Relaxed structures from a DFT study of the reaction O-H* + Hf(NMe2)4 → O-Hf(NMe2)3* + HNMe2 (first ligand exchange) on Ge(100)-(2×1), with one OH and one H on each dimer, and every OH on the same side of the row

They can include metastable forms and reference structures, such as a clean host or a free molecule. Learned potentials proposed many of the starting structures, and made any amorphous part.

A slab (C6Ge56H41HfN3O4), relaxed in r2SCAN+rVV10 with the first 32 atoms held:
111
Lattice="11.3135 0 0 0 11.3135 0 0 0 32.5" pbc="T T F"
H 3.678 0.85 6.012
H 9.329 0.845 6
H 4.81 1.982 6.005
H 10.466 1.981 6.005
H 0.845 3.673 6
H 6.507 3.678 6.011
H 1.98 4.81 6.005
H 7.639 4.81 6.005
H 3.673 6.502 6
H 9.335 6.507 6.012
H 4.809 7.638 6.005
H 10.467 7.639 6.005
H 0.85 9.335 6.012
H 6.502 9.33 6
H 1.982 10.467 6.005
H 7.637 10.466 6.005
Ge 2.828 0 6.94
Ge 8.485 0 6.94
Ge 0 2.828 6.94
Ge 5.657 2.828 6.94
Ge 2.828 5.657 6.94
Ge 8.485 5.657 6.94
Ge 0 8.485 6.94
Ge 5.657 8.485 6.94
Ge 1.414 1.414 8.354
Ge 7.071 1.414 8.354
Ge 4.243 4.243 8.354
Ge 9.899 4.243 8.354
Ge 1.414 7.071 8.354
Ge 7.071 7.071 8.354
Ge 4.243 9.899 8.354
Ge 9.899 9.899 8.354
Ge 11.293 0.026 9.762
Ge 2.807 2.847 9.76
Ge 8.51 2.808 9.76
Ge 0.021 5.633 9.76
Ge 5.638 5.676 9.76
Ge 2.843 8.471 9.762
Ge 8.466 8.504 9.758
Ge 5.676 11.294 9.759
Ge 4.243 1.415 11.093
Ge 7.077 4.241 11.091
Ge 9.901 7.069 11.089
Ge 1.416 9.915 11.1
Ge 4.234 7.066 11.24
Ge 7.076 9.902 11.243
Ge 9.91 1.426 11.256
Ge 1.408 4.233 11.251
Ge 2.835 0.012 12.48
Ge 5.669 2.82 12.455
Ge 8.5 5.644 12.461
Ge 0.002 8.486 12.451
Ge 8.493 0.009 12.694
Ge 0.008 2.831 12.74
Ge 2.824 5.644 12.697
Ge 5.653 8.483 12.679
Ge 7.012 1.484 14.007
Ge 4.308 4.152 13.995
Ge 9.831 4.327 14.048
Ge 7.131 6.998 13.973
Ge 1.34 7.136 13.992
Ge 9.971 9.838 13.994
Ge 4.19 9.964 13.999
Ge 1.499 1.346 14.062
Ge 6.184 5.128 15.229
Ge 8.985 7.98 15.221
Ge 2.35 8.963 15.25
Ge 0.572 10.716 15.244
Ge 5.174 0.489 15.268
Ge 3.419 2.278 15.299
Ge 7.955 3.348 15.278
Ge 10.774 6.237 15.269
H 10.966 2.478 16.561
H 0.765 3.849 16.639
H 5.545 0.113 16.712
H 8.289 2.979 16.734
H 11.133 5.997 16.74
H 2.695 8.609 16.706
O 5.787 5.698 16.892
O 8.517 8.487 16.884
O 0.161 11.056 16.929
O 3.232 2.82 16.988
C 0.089 3.222 17.241
H 7.844 7.894 17.239
H 5.182 5.081 17.322
H 2.399 2.52 17.432
H 10.584 3.863 17.597
H 8.509 10.821 17.887
H 7.566 0.98 18.208
N 0.795 2.569 18.332
Hf 0.033 0.669 18.621
C 8.243 0.237 18.655
H 2.711 11.064 18.668
H 1.976 4.242 18.87
N 9.427 0.869 19.204
C 1.272 3.527 19.316
H 7.677 11.02 19.434
H 0.445 4.109 19.749
C 2.521 10.836 19.725
H 8.451 2.641 19.832
H 2.698 9.76 19.862
H 1.785 3.003 20.125
N 1.174 11.222 20.106
C 9.112 1.852 20.22
H 3.277 0.065 20.31
H 10.023 2.34 20.589
H 8.611 1.396 21.086
C 0.892 10.944 21.496
H 0.992 9.874 21.726
H 11.186 11.245 21.746
H 1.581 0.171 22.16
